Relaxed structures from a DFT study of gaseous ZrCpCl; name: chloro(cyclopentadienyl)zirconium

They can include metastable forms and fragments. An ion may have rearranged or come apart. Learned potentials proposed many of the starting structures.

The neutral form of ZrCpCl (5 C, 1 Cl, 5 H and 1 Zr atoms, triplet), relaxed in ωB97X-D3(BJ):
12
pbc="F F F"
Zr 1.296 0.399 0.856
C -0.086 -1.295 -0.39
C 0.237 -0.252 -1.284
C -0.379 0.937 -0.813
C -1.083 0.616 0.381
C -0.896 -0.766 0.635
H 0.249 -2.32 -0.465
H 0.837 -0.348 -2.178
H -0.36 1.9 -1.302
H -1.687 1.293 0.967
H -1.302 -1.319 1.47
Cl 3.175 1.155 2.122

The cation of ZrCpCl (5 C, 1 Cl, 5 H and 1 Zr atoms, charge +1, doublet), relaxed in ωB97X-D3(BJ):
12
pbc="F F F"
Zr 1.23 0.451 0.858
C -0.624 0.993 -0.56
C -1.11 0.265 0.567
C -0.603 -1.065 0.474
C 0.18 -1.153 -0.705
C 0.169 0.109 -1.34
H -0.854 2.022 -0.802
H -1.784 0.639 1.326
H -0.809 -1.875 1.162
H 0.703 -2.033 -1.055
H 0.677 0.359 -2.262
Cl 2.824 1.289 2.338

The anion of ZrCpCl (5 C, 1 Cl, 5 H and 1 Zr atoms, charge -1, quartet), relaxed in ωB97X-D3(BJ):
12
pbc="F F F"
Zr 1.494 0.324 0.394
C -0.29 -1.309 -0.045
C -0.149 -0.525 -1.223
C -0.523 0.811 -0.91
C -0.895 0.853 0.463
C -0.751 -0.458 0.997
H -0.099 -2.369 0.039
H 0.168 -0.886 -2.191
H -0.54 1.644 -1.598
H -1.244 1.723 1
H -0.971 -0.758 2.011
Cl 3.8 0.953 1.064
